Relaxed point defects in ZnMoO4 (P-1)

Each is one defect in a periodic cell, named by the atoms that it adds and removes. Nearby atoms may have rearranged, and its site needn't be the most stable one. Unless it was free, the lattice is the bulk crystal's, which may come from another functional.

In in place of one Zn atom (InMo12O48Zn11, charge +1), loosely relaxed in r2SCAN:
72
Lattice="-5.1471 -8.2396 -0.0003 -4.1528 1.6767 -9.1001 8.7619 -8.0463 -0.0199" pbc="T T T"
O 0.008 -10.146 -8.46
O -0.018 -7.333 -8.488
O -6.999 -7.373 -8.434
O -6.958 -4.3 -8.386
O -0.02 -4.19 -8.416
O -1.849 -2.018 -8.364
Zn -4.91 -4.165 -8.287
Zn 2.062 -4.087 -8.286
O -1.067 -12.697 -7.829
O -2.884 -4.572 -7.808
Mo 0.386 -11.634 -7.661
Mo -1.423 -3.542 -7.609
O 1.867 -5.747 -6.969
O -3.222 -10.851 -6.864
Mo 0.384 -6.758 -6.914
O -5.084 -5.818 -6.92
O -5.014 -2.701 -6.877
Mo -6.558 -6.827 -6.839
O 3.898 -7.9 -6.558
O -3.07 -8.003 -6.504
Zn -3.131 -6.075 -6.477
Zn 3.831 -5.974 -6.546
O -1.045 -5.836 -6.255
O 0.77 -14.011 -6.185
O 0.709 -11.301 -5.927
O -6.209 -8.212 -5.865
O 0.703 -8.125 -5.895
O -1.071 -3.181 -5.893
Mo -3.019 -9.57 -5.692
Mo 3.947 -9.461 -5.733
O -1.476 -9.72 -4.893
O -3.269 -1.563 -4.921
O 3.736 -5.019 -4.752
Zn 0.547 -9.755 -4.698
O -3.198 -5.103 -4.704
Zn -1.268 -1.619 -4.666
O 2.658 -9.526 -4.456
Zn -1.1 -4.829 -4.46
Zn 0.715 -12.965 -4.444
O -4.303 -9.629 -4.406
O 2.733 -13.044 -4.222
O 0.928 -4.892 -4.229
Mo 2.479 -5.09 -3.47
Mo -4.476 -5.141 -3.418
O 0.533 -11.45 -3.171
O -1.235 -6.447 -3.236
O 5.662 -6.34 -3.218
O -1.302 -3.319 -3.174
O 0.511 -8.727 -2.908
O -1.32 -0.584 -2.899
Zn -4.398 -8.612 -2.671
Zn 2.621 -8.597 -2.68
O 2.509 -6.664 -2.691
O -4.416 -6.697 -2.582
O 4.501 -11.895 -2.284
O 2.737 -3.824 -2.259
O -2.404 -8.852 -2.188
O 4.554 -8.766 -2.18
Mo -0.901 -7.818 -2.239
Mo 6.015 -7.727 -2.235
Mo 0.92 -11.132 -1.46
Mo -0.952 -2.976 -1.461
O 2.382 -10.1 -1.344
O 0.522 -1.895 -1.331
In -2.586 -10.536 -0.814
Zn 4.378 -10.443 -0.831
O 1.286 -12.624 -0.68
O 6.416 -10.336 -0.692
O -0.513 -7.264 -0.657
O 6.418 -7.18 -0.652
O -0.524 -4.455 -0.676
O -0.474 -10.384 -0.647

In in place of one Zn atom (InMo12O48Zn11, charge -1), loosely relaxed in r2SCAN:
72
Lattice="-5.1471 -8.2396 -0.0003 -4.1528 1.6767 -9.1001 8.7619 -8.0463 -0.0199" pbc="T T T"
O -0.019 -7.275 -8.487
O 0.208 -9.979 -8.411
O -6.991 -7.478 -8.432
O -7.004 -4.317 -8.445
O -0.014 -4.161 -8.421
O -1.817 -1.996 -8.383
In 4.077 -6.59 -8.256
Zn -4.94 -4.221 -8.258
Zn 2.024 -4.009 -8.231
O -1.091 -12.402 -7.949
O -2.884 -4.547 -7.81
Mo 0.425 -11.534 -7.671
Mo -1.424 -3.499 -7.623
O 1.898 -5.755 -7.076
Mo -6.533 -6.898 -6.854
Mo 0.418 -6.72 -6.911
O -5.063 -5.86 -6.944
O -3.261 -10.794 -6.794
O -5.048 -2.855 -6.761
O 3.931 -8.093 -6.458
Zn -3.119 -6.031 -6.469
O -3.079 -7.965 -6.436
O 0.817 -14.045 -6.283
O -1.036 -5.828 -6.238
O 0.726 -11.297 -5.903
O 0.753 -8.104 -5.904
O -1.064 -3.157 -5.904
O -6.214 -8.266 -5.819
Mo 3.948 -9.604 -5.617
Mo -3.022 -9.529 -5.62
O -1.458 -9.671 -4.859
O -3.261 -1.704 -4.795
Zn 0.568 -9.735 -4.694
O -3.217 -5.098 -4.677
Zn 0.622 -12.962 -4.561
O 3.747 -4.789 -4.566
Zn -1.256 -1.646 -4.626
O 2.632 -9.578 -4.356
Zn -1.07 -4.87 -4.444
O -4.289 -9.608 -4.331
O 0.921 -4.921 -4.281
O 2.709 -13.03 -4.207
O 5.676 -6.395 -3.359
Mo -4.506 -5.136 -3.403
Mo 2.454 -5.028 -3.415
O 0.572 -11.464 -3.167
O -1.283 -6.49 -3.202
O -1.288 -3.341 -3.19
O 0.485 -8.74 -2.896
O -1.304 -0.572 -2.867
Zn 2.582 -8.539 -2.635
O -4.458 -6.697 -2.577
O 2.565 -6.627 -2.638
Zn -4.399 -8.639 -2.54
O 4.477 -11.893 -2.255
Mo 5.996 -7.717 -2.294
O 4.548 -8.774 -2.185
Mo -0.95 -7.87 -2.204
O 2.549 -3.782 -2.172
O -2.451 -8.858 -2.129
Mo 0.874 -11.074 -1.462
Mo -0.934 -3.042 -1.463
O 2.346 -10.034 -1.292
O 0.522 -2.002 -1.294
Zn -2.584 -10.562 -0.792
Zn 4.378 -10.381 -0.842
O -0.55 -10.338 -0.733
O 6.486 -10.276 -0.69
O 6.389 -7.08 -0.728
O 1.215 -12.545 -0.617
O -0.526 -7.3 -0.634
O -0.596 -4.53 -0.643

In in place of one Zn atom (InMo12O48Zn11, atomic moments summing to 0.9 μB), loosely relaxed in r2SCAN:
72
Lattice="-5.1471 -8.2396 -0.0003 -4.1528 1.6767 -9.1001 8.7619 -8.0463 -0.0199" pbc="T T T"
O -0.003 -10.142 -8.467
O -0.029 -7.327 -8.496
O -7.049 -7.34 -8.441
O -6.962 -4.288 -8.401
O -0.002 -4.194 -8.399
Zn -4.902 -4.163 -8.304
Zn 2.053 -4.075 -8.293
O -1.817 -1.995 -8.279
O -1.072 -12.692 -7.835
O -2.891 -4.562 -7.809
Mo 0.383 -11.63 -7.668
Mo -1.412 -3.555 -7.574
O 1.874 -5.756 -6.976
Mo 0.383 -6.757 -6.923
O -5.083 -5.824 -6.943
O -5.026 -2.715 -6.858
O -3.221 -10.861 -6.835
Mo -6.567 -6.827 -6.846
O 3.903 -7.905 -6.572
Zn 3.839 -5.978 -6.559
O -3.068 -8.005 -6.52
Zn -3.137 -6.077 -6.506
O -1.048 -5.841 -6.264
O 0.762 -14.001 -6.18
O 0.71 -11.286 -5.938
O -6.228 -8.231 -5.876
O 0.701 -8.127 -5.905
O -1.059 -3.211 -5.845
Mo -3.022 -9.562 -5.685
Mo 3.946 -9.462 -5.733
O -1.478 -9.708 -4.89
O -3.274 -1.57 -4.914
O 3.742 -5.032 -4.768
Zn 0.542 -9.757 -4.685
O -3.201 -5.13 -4.713
Zn -1.267 -1.622 -4.667
O 2.662 -9.514 -4.458
Zn 0.713 -12.956 -4.445
O -4.299 -9.611 -4.397
Zn -1.094 -4.836 -4.447
O 2.74 -13.047 -4.234
O 0.934 -4.888 -4.246
Mo 2.485 -5.103 -3.486
Mo -4.472 -5.152 -3.426
O 0.534 -11.435 -3.203
O -1.225 -6.444 -3.244
O 5.669 -6.33 -3.21
O -1.31 -3.313 -3.177
O 0.516 -8.73 -2.921
O -1.32 -0.577 -2.901
Zn 2.606 -8.6 -2.663
O 2.512 -6.672 -2.687
Zn -4.386 -8.621 -2.643
O -4.428 -6.702 -2.575
O 4.518 -11.899 -2.304
O 2.758 -3.829 -2.298
O -2.407 -8.845 -2.167
O 4.555 -8.759 -2.191
Mo -0.898 -7.82 -2.231
Mo 6.017 -7.724 -2.233
Mo 0.922 -11.136 -1.473
Mo -0.973 -2.962 -1.458
O 2.405 -10.11 -1.359
O 0.509 -1.894 -1.325
In -2.582 -10.557 -0.79
Zn 4.374 -10.446 -0.839
O 1.271 -12.637 -0.674
O 6.394 -10.322 -0.672
O -0.528 -4.441 -0.656
O -0.459 -10.365 -0.649
O -0.495 -7.267 -0.646
O 6.424 -7.193 -0.645

One O vacancy (Mo12O47Zn12, charge +2), loosely relaxed in r2SCAN:
71
Lattice="-5.1471 -8.2396 -0.0003 -4.1528 1.6767 -9.1001 8.7619 -8.0463 -0.0199" pbc="T T T"
O 0.029 -10.107 -8.559
O -7.082 -7.37 -8.577
O -0.013 -7.28 -8.536
O -0.077 -4.192 -8.472
O -1.865 -1.971 -8.453
O -7.033 -4.328 -8.42
Zn -4.954 -4.149 -8.335
Zn 1.979 -4.035 -8.199
O -2.946 -4.509 -7.859
O -1.121 -12.613 -7.799
Mo 0.349 -11.588 -7.726
Mo -1.482 -3.47 -7.685
Mo -6.639 -6.836 -6.998
Mo 0.332 -6.668 -6.957
O -5.16 -5.82 -7.039
O 1.81 -5.638 -6.887
O -5.028 -2.693 -6.886
O -3.329 -10.807 -6.826
O -3.079 -7.967 -6.573
O 3.824 -7.873 -6.562
Zn -3.219 -6.054 -6.592
Zn 3.778 -5.942 -6.524
O -1.106 -5.794 -6.274
O 0.723 -14.006 -6.222
O -6.26 -8.236 -6.059
O 0.725 -11.173 -5.991
O 0.664 -8.025 -5.944
O -1.156 -3.136 -5.944
Mo 3.913 -9.443 -5.753
Mo -3.072 -9.501 -5.706
O -1.517 -9.674 -4.928
O -3.313 -1.511 -4.907
Zn 0.477 -9.6 -4.804
O -3.339 -5.149 -4.759
Zn -1.293 -1.518 -4.76
Zn 0.916 -12.685 -4.739
O 3.742 -4.943 -4.74
Zn -1.373 -4.774 -4.556
O 2.597 -9.55 -4.501
O -4.371 -9.5 -4.43
O 2.653 -13.15 -4.058
O -1.141 -6.4 -3.388
Mo -4.495 -5.172 -3.363
O -1.173 -3.308 -3.283
O 0.287 -11.789 -3.079
O 0.475 -8.796 -2.952
Mo 3.633 -5.298 -3.018
O -1.379 -0.308 -3.012
O 2.556 -6.658 -2.84
Zn -4.338 -8.602 -2.652
Zn 2.52 -8.629 -2.726
O 5.266 -6.246 -2.658
O -4.334 -6.679 -2.471
O 4.57 -11.876 -2.315
Mo -0.912 -7.776 -2.329
O -2.37 -8.806 -2.228
O 4.45 -8.758 -2.16
O 2.94 -4.02 -2.066
Mo 5.991 -7.859 -2.022
Mo -0.945 -2.903 -1.558
Mo 0.82 -11.203 -1.44
O 2.302 -10.177 -1.448
O 0.588 -1.97 -1.445
O 6.425 -9.963 -1.041
Zn 4.291 -10.416 -0.886
Zn -2.562 -10.528 -0.835
O -0.522 -7.177 -0.765
O 1.255 -12.634 -0.572
O -0.526 -10.432 -0.644
O -0.802 -4.342 -0.63
O 6.485 -7.324 -0.484

One O vacancy (Mo12O47Zn12, charge +1, atomic moments summing to 0.9 μB), loosely relaxed in r2SCAN:
71
Lattice="-5.1471 -8.2396 -0.0003 -4.1528 1.6767 -9.1001 8.7619 -8.0463 -0.0199" pbc="T T T"
O 0.016 -10.056 -8.551
O -7.07 -7.39 -8.604
O 0.048 -7.213 -8.548
O -7.044 -4.287 -8.485
O -0.078 -4.201 -8.418
Zn -4.967 -4.142 -8.351
O -1.84 -1.966 -8.403
Zn 1.989 -4.019 -8.236
O -1.106 -12.567 -7.754
O -2.954 -4.488 -7.838
Mo 0.364 -11.549 -7.74
Mo -1.475 -3.47 -7.637
O -5.158 -5.819 -7.071
Mo -6.622 -6.862 -7.025
O -3.336 -10.811 -6.853
Mo 0.345 -6.657 -6.939
O -5.082 -2.678 -6.926
O 1.812 -5.624 -6.838
O -3.066 -7.963 -6.589
O 3.81 -7.854 -6.587
Zn -3.227 -6.053 -6.599
Zn 3.785 -5.916 -6.503
O 0.745 -14.029 -6.282
O -1.115 -5.793 -6.27
O -6.234 -8.259 -6.077
O 0.778 -11.181 -6.013
O 0.651 -8.047 -5.961
O -1.154 -3.134 -5.893
Mo 3.888 -9.433 -5.788
Mo -3.051 -9.51 -5.731
O -1.489 -9.704 -4.972
O -3.327 -1.538 -4.984
Zn 0.498 -9.636 -4.779
O -3.377 -5.14 -4.769
Zn 0.827 -12.717 -4.736
O 3.887 -4.999 -4.706
Zn -1.313 -1.487 -4.721
Zn -1.403 -4.783 -4.55
O -4.321 -9.523 -4.451
O 2.597 -9.54 -4.515
O 2.593 -13.229 -4.118
O -1.151 -6.396 -3.409
Mo -4.564 -5.185 -3.394
O -1.21 -3.359 -3.247
O 0.429 -11.587 -3.149
O 0.467 -8.763 -2.957
Mo 3.632 -5.427 -2.974
O -1.295 -0.52 -2.957
O 2.412 -6.673 -2.896
Zn -4.384 -8.609 -2.664
Zn 2.534 -8.629 -2.724
O -4.354 -6.674 -2.495
O 5.172 -6.288 -2.53
O 4.446 -11.881 -2.339
O -2.394 -8.768 -2.27
Mo -0.925 -7.762 -2.338
O 4.424 -8.816 -2.209
O 3.108 -4.086 -1.978
Mo 6.038 -8.01 -1.856
Mo -0.935 -2.868 -1.561
O 0.654 -2.028 -1.46
Mo 0.797 -11.128 -1.449
O 2.265 -10.098 -1.353
O 6.427 -9.961 -0.953
Zn -2.543 -10.585 -0.85
Zn 4.257 -10.396 -0.907
O -0.538 -7.145 -0.773
O -0.56 -10.331 -0.673
O 1.192 -12.582 -0.594
O -0.787 -4.299 -0.629
O 6.602 -7.203 -0.448

One interstitial O atom (Mo12O49Zn12, charge -2), loosely relaxed in r2SCAN:
73
Lattice="-5.1471 -8.2396 -0.0003 -4.1528 1.6767 -9.1001 8.7619 -8.0463 -0.0199" pbc="T T T"
O 0.699 -10.37 -8.836
O -7.157 -7.345 -8.532
O 0.032 -7.531 -8.39
O -0.032 -4.186 -8.449
O -1.801 -1.965 -8.418
Zn -5.18 -4.148 -8.183
Zn 2.048 -4.1 -8.22
O -2.838 -4.528 -7.869
O -1.109 -12.701 -7.82
O -7.117 -4.603 -7.826
Mo -1.42 -3.478 -7.648
Mo 0.163 -11.404 -7.506
O -5.006 -5.856 -7.108
O -1.127 -10.18 -7.018
Mo -6.676 -6.637 -7.029
O 1.854 -5.81 -6.953
Mo 0.392 -6.838 -6.849
O -3.464 -11.01 -6.722
O -4.91 -2.766 -6.677
O -2.891 -8.055 -6.635
O 3.71 -7.948 -6.617
Zn -3.133 -6.126 -6.618
Zn 3.834 -5.977 -6.531
O -1.028 -5.854 -6.293
O -6.149 -8.047 -6.125
O 0.621 -14.279 -6.03
O -1.154 -3.127 -5.881
Mo -2.777 -9.638 -5.827
O 0.813 -11.322 -5.742
Mo 3.97 -9.414 -5.665
O 0.702 -8.106 -5.704
Zn -1.102 -1.356 -4.936
O -3.191 -1.305 -4.936
O -3.201 -5.144 -4.817
O 3.69 -5.001 -4.69
Zn 0.492 -9.811 -4.587
O -1.512 -9.692 -4.564
O -4.198 -9.497 -4.601
Zn 0.712 -12.979 -4.49
Zn -1.12 -4.803 -4.525
O 2.735 -13.185 -4.347
O 2.734 -9.49 -4.349
O 0.886 -4.884 -4.164
Mo -4.476 -5.194 -3.534
O -1.258 -6.586 -3.434
Mo 2.445 -5.06 -3.397
O 5.692 -6.394 -3.173
O 0.577 -11.566 -3.052
O -1.343 -3.524 -3.049
O -1.242 -0.568 -3.029
O 0.538 -8.802 -2.793
Zn -4.308 -8.704 -2.792
O -4.358 -6.726 -2.66
Zn 2.61 -8.575 -2.575
O 2.489 -6.637 -2.592
O 4.428 -11.875 -2.474
Mo -0.951 -7.856 -2.293
Mo 6.079 -7.8 -2.243
O 2.696 -3.799 -2.212
O -2.426 -8.856 -2.108
O 4.551 -8.758 -2.146
Mo 0.899 -11.123 -1.362
Mo -0.947 -2.964 -1.428
O 0.579 -2.005 -1.441
O 2.392 -10.096 -1.243
Zn 4.432 -10.5 -0.884
O 6.468 -10.043 -0.861
Zn -2.591 -10.514 -0.793
O -0.634 -7.102 -0.777
O 6.488 -7.189 -0.681
O -0.53 -10.404 -0.63
O 1.279 -12.59 -0.529
O -0.716 -4.348 -0.395

One interstitial O atom (Mo12O49Zn12, charge -1, atomic moments summing to 0.8 μB), loosely relaxed in r2SCAN:
73
Lattice="-5.1471 -8.2396 -0.0003 -4.1528 1.6767 -9.1001 8.7619 -8.0463 -0.0199" pbc="T T T"
O 0.679 -10.488 -9.011
O -7.056 -7.339 -8.526
O 0.06 -7.561 -8.385
O -0.046 -4.151 -8.437
O -1.844 -1.966 -8.431
Zn -5.008 -4.149 -8.18
Zn 1.992 -4.1 -8.225
O -7.021 -4.558 -7.863
O -2.867 -4.547 -7.871
O -1.118 -12.652 -7.816
Mo -1.453 -3.467 -7.65
Mo 0 -11.24 -7.566
O -1.156 -10.003 -7.162
Mo -6.598 -6.764 -6.965
O -4.999 -5.887 -7.015
O 1.862 -5.821 -6.958
Mo 0.404 -6.861 -6.847
O -3.426 -11.019 -6.67
O -4.852 -2.768 -6.667
O 3.737 -7.947 -6.573
Zn -3.097 -6.134 -6.574
O -2.963 -8.063 -6.503
Zn 3.852 -5.977 -6.534
O -1.021 -5.877 -6.297
O 0.678 -14.253 -6.084
O -6.155 -8.211 -6.093
O 0.841 -11.325 -5.929
O -1.18 -3.141 -5.889
Mo -2.884 -9.645 -5.706
O 0.698 -8.128 -5.699
Mo 3.976 -9.425 -5.634
O -3.185 -5.146 -4.792
Zn -1.169 -1.469 -4.789
O -3.222 -1.301 -4.837
O 3.736 -4.984 -4.726
Zn 0.54 -9.859 -4.597
O -1.492 -9.821 -4.624
Zn 0.711 -13.007 -4.496
O -4.243 -9.53 -4.472
Zn -1.1 -4.823 -4.503
O 2.727 -13.261 -4.382
O 2.693 -9.526 -4.36
O 0.915 -4.869 -4.215
Mo -4.491 -5.178 -3.542
O -1.226 -6.566 -3.395
Mo 2.467 -5.048 -3.439
O 5.659 -6.373 -3.159
O 0.625 -11.522 -3.147
O -1.282 -3.43 -3.102
O -1.252 -0.521 -2.97
O 0.527 -8.792 -2.786
Zn -4.341 -8.63 -2.679
O 4.367 -11.792 -2.574
Zn 2.579 -8.564 -2.586
O -4.334 -6.66 -2.584
O 2.494 -6.624 -2.641
Mo -0.94 -7.844 -2.259
Mo 6.041 -7.777 -2.219
O 2.695 -3.79 -2.248
O -2.414 -8.852 -2.137
O 4.515 -8.744 -2.137
Mo 0.899 -11.133 -1.413
Mo -0.937 -2.944 -1.434
O 0.574 -1.96 -1.378
O 2.366 -10.095 -1.234
Zn 4.423 -10.489 -0.926
O 6.462 -10.057 -0.864
Zn -2.59 -10.525 -0.822
O -0.534 -10.432 -0.681
O 6.44 -7.175 -0.655
O -0.636 -7.123 -0.723
O 1.264 -12.604 -0.579
O -0.711 -4.351 -0.442

One interstitial O atom (Mo12O49Zn12, charge -3, atomic moments summing to 0.9 μB), loosely relaxed in r2SCAN:
73
Lattice="-5.1471 -8.2396 -0.0003 -4.1528 1.6767 -9.1001 8.7619 -8.0463 -0.0199" pbc="T T T"
O 0.718 -10.38 -8.843
O -7.171 -7.344 -8.532
O -0.034 -4.204 -8.452
O -0.006 -7.513 -8.395
O -1.792 -1.967 -8.417
Zn -5.194 -4.155 -8.211
Zn 2.04 -4.1 -8.216
O -2.839 -4.527 -7.867
O -1.106 -12.707 -7.823
O -7.11 -4.618 -7.838
Mo -1.416 -3.484 -7.642
Mo 0.161 -11.412 -7.502
O -5.006 -5.853 -7.11
O -1.126 -10.186 -7.016
Mo -6.681 -6.624 -7.034
O 1.857 -5.818 -6.964
Mo 0.38 -6.83 -6.853
O -3.468 -11.053 -6.693
O -4.899 -2.778 -6.675
O -2.88 -8.033 -6.637
O 3.72 -7.958 -6.635
Zn -3.134 -6.132 -6.615
Zn 3.827 -5.982 -6.542
O -1.028 -5.837 -6.278
O -6.163 -8.038 -6.125
O 0.609 -14.275 -6.032
Mo -2.755 -9.647 -5.851
O -1.163 -3.129 -5.875
O 0.841 -11.323 -5.748
Mo 3.977 -9.419 -5.671
O 0.711 -8.105 -5.715
Zn -1.077 -1.351 -4.935
O -3.19 -1.305 -4.933
O -3.209 -5.14 -4.813
O 3.69 -5.004 -4.697
Zn 0.476 -9.809 -4.602
O -4.204 -9.496 -4.599
Zn 0.709 -12.986 -4.487
O -1.502 -9.647 -4.531
Zn -1.12 -4.808 -4.512
O 2.739 -9.484 -4.358
O 2.729 -13.202 -4.348
O 0.891 -4.876 -4.16
Mo -4.481 -5.198 -3.532
O -1.263 -6.583 -3.436
Mo 2.452 -5.054 -3.398
O 5.679 -6.385 -3.167
O 0.579 -11.568 -3.06
O -1.353 -3.506 -3.059
O -1.243 -0.559 -3.027
O 0.553 -8.805 -2.799
Zn -4.294 -8.708 -2.813
Zn 2.613 -8.576 -2.573
O -4.353 -6.722 -2.646
O 2.49 -6.631 -2.591
O 4.414 -11.864 -2.487
Mo -0.953 -7.871 -2.304
Mo 6.079 -7.798 -2.236
O 2.707 -3.792 -2.215
O -2.434 -8.857 -2.075
O 4.547 -8.767 -2.131
Mo 0.893 -11.12 -1.367
Mo -0.952 -2.958 -1.431
O 0.576 -2.009 -1.44
O 2.389 -10.102 -1.244
Zn 4.432 -10.5 -0.864
Zn -2.591 -10.51 -0.784
O 6.471 -10.033 -0.842
O -0.618 -7.114 -0.784
O 6.496 -7.189 -0.67
O -0.534 -10.4 -0.626
O 1.274 -12.586 -0.525
O -0.72 -4.35 -0.4

One interstitial Zn atom (Mo12O48Zn13, charge +2), loosely relaxed in r2SCAN:
73
Lattice="-5.1471 -8.2396 -0.0003 -4.1528 1.6767 -9.1001 8.7619 -8.0463 -0.0199" pbc="T T T"
O 0.159 -10.182 -8.451
O -6.941 -7.422 -8.486
O -0.063 -7.319 -8.475
Zn -4.203 -7.257 -8.434
O -0.035 -4.209 -8.39
O -1.779 -1.97 -8.414
O -6.908 -4.455 -8.271
Zn -4.9 -4.08 -8.295
Zn 2.044 -4.103 -8.315
O -1.081 -12.643 -7.8
O -2.92 -4.503 -7.742
Mo 0.428 -11.675 -7.627
Mo -1.424 -3.468 -7.626
O -5.026 -6 -6.972
O 1.841 -5.688 -6.964
O -3.261 -10.786 -6.904
O -3.121 -7.886 -6.915
Mo -6.669 -6.825 -6.88
Mo 0.383 -6.736 -6.912
O -5.091 -2.668 -6.875
O 3.88 -7.864 -6.514
Zn 3.761 -5.93 -6.476
Zn -3.068 -5.92 -6.31
O 0.687 -13.998 -6.203
O -1.037 -5.894 -6.129
O 0.687 -11.313 -5.887
Mo -3.03 -9.42 -5.871
O -6.367 -8.223 -5.922
O 0.795 -8.106 -5.945
O -1.048 -3.128 -5.908
Mo 3.907 -9.438 -5.721
O -1.473 -9.488 -5.122
O -3.314 -1.584 -4.915
Zn 0.566 -9.717 -4.759
O 3.741 -5.008 -4.677
Zn -1.318 -1.602 -4.663
O -4.244 -9.392 -4.555
O -3.178 -5.054 -4.585
Zn 0.697 -12.995 -4.422
O 2.635 -9.508 -4.422
Zn -1.027 -4.78 -4.415
O 2.725 -13.082 -4.209
O 0.956 -4.794 -4.118
Mo 2.503 -5.058 -3.365
Mo -4.507 -5.133 -3.346
O 0.518 -11.464 -3.156
O 5.66 -6.37 -3.201
O -1.292 -3.256 -3.189
O -1.206 -6.39 -3.115
O 0.45 -8.744 -2.971
O -1.274 -0.558 -2.93
Zn -4.354 -8.623 -2.653
Zn 2.663 -8.564 -2.671
O 2.477 -6.651 -2.592
O -4.407 -6.691 -2.525
O 4.414 -11.882 -2.211
O -2.354 -8.839 -2.215
O 4.579 -8.798 -2.159
Mo -0.896 -7.829 -2.234
Mo 6.044 -7.751 -2.229
O 2.827 -3.8 -2.184
Mo 0.911 -11.148 -1.469
Mo -0.895 -2.958 -1.473
O 0.599 -1.931 -1.376
O 2.322 -10.069 -1.33
Zn -2.619 -10.581 -0.84
Zn 4.444 -10.42 -0.798
O 1.314 -12.621 -0.684
O 6.493 -10.269 -0.703
O 6.448 -7.189 -0.652
O -0.539 -4.484 -0.717
O -0.481 -10.37 -0.571
O -0.381 -7.437 -0.551

One interstitial Zn atom (Mo12O48Zn13, charge +1, atomic moments summing to 0.9 μB), loosely relaxed in r2SCAN:
73
Lattice="-5.1471 -8.2396 -0.0003 -4.1528 1.6767 -9.1001 8.7619 -8.0463 -0.0199" pbc="T T T"
O 0.148 -10.191 -8.492
O -6.955 -7.412 -8.462
O -0.069 -7.323 -8.47
Zn -4.097 -7.241 -8.47
O -0.028 -4.201 -8.391
O -1.77 -1.957 -8.426
O -6.914 -4.458 -8.283
Zn -4.893 -4.124 -8.31
Zn 2.049 -4.101 -8.308
O -1.083 -12.652 -7.808
O -2.898 -4.493 -7.746
Mo 0.423 -11.673 -7.645
Mo -1.412 -3.452 -7.629
O -5.001 -5.985 -6.988
O 1.851 -5.708 -6.963
O -3.248 -10.799 -6.865
O -3.112 -7.9 -6.859
Mo -6.642 -6.808 -6.874
Mo 0.388 -6.751 -6.905
O -5.074 -2.69 -6.866
O 3.883 -7.877 -6.531
Zn 3.781 -5.944 -6.486
Zn -3.055 -5.923 -6.315
O 0.697 -13.986 -6.205
O -1.025 -5.884 -6.141
O 0.69 -11.278 -5.923
O -6.335 -8.198 -5.894
O 0.779 -8.128 -5.938
O -1.039 -3.12 -5.909
Mo -3.034 -9.435 -5.823
Mo 3.918 -9.447 -5.721
O -1.486 -9.505 -5.056
O -3.296 -1.578 -4.92
Zn 0.557 -9.734 -4.693
O 3.754 -4.994 -4.7
Zn -1.297 -1.59 -4.661
O -3.18 -5.039 -4.602
O -4.264 -9.415 -4.516
Zn 0.702 -12.986 -4.426
O 2.66 -9.502 -4.423
Zn -1.014 -4.788 -4.403
O 2.731 -13.106 -4.265
O 0.972 -4.768 -4.127
Mo -4.514 -5.136 -3.376
Mo 2.523 -5.033 -3.378
O 0.551 -11.426 -3.226
O -1.223 -6.408 -3.214
O 5.668 -6.365 -3.197
O -1.293 -3.254 -3.191
O 0.495 -8.704 -2.953
O -1.286 -0.564 -2.909
Zn -4.356 -8.629 -2.612
Zn 2.586 -8.557 -2.632
O 2.516 -6.614 -2.599
O -4.424 -6.687 -2.539
O 4.384 -11.875 -2.254
O 4.543 -8.783 -2.173
Mo -0.933 -7.819 -2.245
Mo 6.022 -7.759 -2.226
O 2.851 -3.779 -2.196
O -2.401 -8.87 -2.149
Mo 0.9 -11.184 -1.488
Mo -0.928 -2.963 -1.466
O 2.313 -10.072 -1.3
O 0.563 -1.947 -1.333
Zn -2.589 -10.544 -0.848
Zn 4.376 -10.417 -0.821
O 1.263 -12.672 -0.676
O 6.446 -10.275 -0.716
O -0.583 -4.492 -0.709
O -0.459 -10.372 -0.55
O 6.425 -7.218 -0.643
O -0.374 -7.43 -0.548

One interstitial Mo atom (Mo13O48Zn12, charge +6), loosely relaxed in r2SCAN:
73
Lattice="-5.1471 -8.2396 -0.0003 -4.1528 1.6767 -9.1001 8.7619 -8.0463 -0.0199" pbc="T T T"
O -7.03 -4.48 -8.701
O 0.25 -10.244 -8.508
O 0.258 -7.751 -8.466
Zn -4.781 -4.549 -8.548
Zn -3.007 -12.098 -8.419
O -0.254 -4.595 -8.393
O -7.04 -7.464 -8.299
O -1.747 -1.998 -8.215
O -1.111 -12.645 -7.86
Mo 0.516 -11.96 -7.664
Mo 1.568 -9.135 -7.579
O -3.008 -4.449 -7.563
Mo 0.381 -6.168 -7.525
Mo -1.502 -3.512 -7.478
O 3.367 -9.665 -7.161
O -3.756 -10.802 -7.129
O -5.165 -5.871 -7.033
Mo -6.695 -6.766 -6.772
O 1.752 -5.437 -6.713
O -3.213 -8.06 -6.52
O 1.405 -7.908 -6.371
Zn -3.247 -6.155 -6.393
O -0.924 -6.165 -6.385
O 0.943 -13.244 -6.265
O 1.124 -10.603 -6.337
O 4.803 -7.26 -6.283
Zn 3.621 -5.69 -6.267
Mo -3.265 -9.675 -5.86
O -1.087 -3.341 -5.771
Mo 4.272 -8.877 -5.724
O -6.369 -8.018 -5.644
O -1.648 -10.102 -5.334
O -3.145 -1.725 -5.111
O -3.14 -5.247 -4.677
Zn 0.125 -10.122 -4.634
O 3.801 -5.062 -4.464
Zn -1.249 -1.671 -4.482
O -4.401 -9.677 -4.433
O 3.136 -8.703 -4.449
Zn -1.075 -4.914 -4.312
Zn 0.742 -13.265 -4.191
O 2.752 -13.257 -4.207
O 0.906 -4.846 -4.005
Mo -4.45 -5.327 -3.406
O 0.543 -11.519 -3.327
O 0.461 -8.815 -3.227
O -1.306 -6.523 -3.172
Mo 2.443 -5.056 -3.207
O 5.731 -6.523 -2.954
O -1.323 -3.364 -2.982
Zn -4.313 -8.782 -2.602
Zn 2.467 -8.445 -2.603
O -4.41 -6.866 -2.571
O -1.342 -0.748 -2.547
O 4.538 -12.074 -2.269
Mo -0.903 -7.971 -2.333
O 2.44 -6.576 -2.315
O -2.37 -8.992 -2.192
O 4.576 -8.918 -2.116
O 2.706 -3.789 -2.05
Mo 5.992 -7.885 -1.935
Mo 0.868 -11.153 -1.575
O 2.262 -10.013 -1.416
Mo -0.86 -3.096 -1.306
O 0.588 -2.089 -1.229
Zn 4.117 -10.624 -1.112
O 1.369 -12.65 -0.857
O -0.499 -10.491 -0.756
O -0.288 -7.569 -0.765
Zn -2.532 -10.533 -0.694
O -0.477 -4.615 -0.592
O 6.506 -10.481 -0.243
O 6.069 -7.37 -0.212
